Relaxed surfaces of Ni5Si2 (Cccm)

Miller indices refer to the conventional cell with roughly a = 5.7 Å, b = 11.1 Å, c = 4.9 Å. A slab's termination, or an adsorbate's site, needn't be the most stable one. Unless it was free, the lattice is the bulk crystal's, which may come from another functional.

A (131) slab (40 Ni and 16 Si atoms), relaxed in r2SCAN:
56
Lattice="7.4616 0 0 1.0331 7.8072 0 0 0 24.0798" pbc="T T F"
Ni 3.188 1.995 7.366
Ni 6.751 4.922 7.508
Ni 2.952 7.404 7.477
Ni 7.19 0.743 7.555
Si 4.792 6.135 7.806
Si 1.075 6.217 7.774
Ni 1.555 3.756 8.107
Si 5.177 1.586 8.199
Ni 4.738 3.907 8.297
Si 1.48 1.526 8.669
Ni 6.612 7.171 8.658
Ni 6.98 2.792 9.007
Ni 2.887 5.456 9.019
Ni 3.387 0.236 9.304
Ni 3.435 2.635 9.73
Ni 7.582 5.101 9.688
Ni 1.374 7.512 9.764
Ni 5.164 5.804 10.093
Ni 5.661 1.139 10.44
Si 1.532 3.589 10.464
Si 5.403 3.584 10.494
Si 3.142 6.76 10.9
Ni 1.86 1.344 10.982
Si 7.012 6.757 11.117
Ni 3.459 4.541 11.343
Ni 7.13 2.727 11.676
Ni 5.071 7.676 11.797
Ni 1.187 5.4 11.951
Ni 4.208 2.294 12.129
Ni 0.325 0.017 12.282
Ni 5.726 4.967 12.404
Ni 1.937 3.152 12.737
Si 5.845 0.937 12.963
Ni 3.535 6.349 13.098
Si 2.254 0.934 13.18
Si 3.863 4.104 13.616
Si 7.454 4.109 13.586
Ni 7.196 6.554 13.64
Ni 7.693 1.889 13.987
Ni 4.021 0.182 14.316
Ni 5.275 2.592 14.391
Ni 1.96 5.058 14.35
Ni 2.008 7.457 14.776
Ni 2.508 2.238 15.061
Ni 5.877 4.901 15.073
Ni 6.244 0.523 15.422
Si 3.916 6.167 15.411
Ni 0.658 3.786 15.783
Si 7.68 6.107 15.88
Ni 3.84 3.938 15.972
Si 4.321 1.476 16.306
Si 0.604 1.558 16.274
Ni 5.667 6.95 16.525
Ni 2.444 0.29 16.603
Ni 6.106 2.771 16.572
Ni 2.208 5.698 16.714
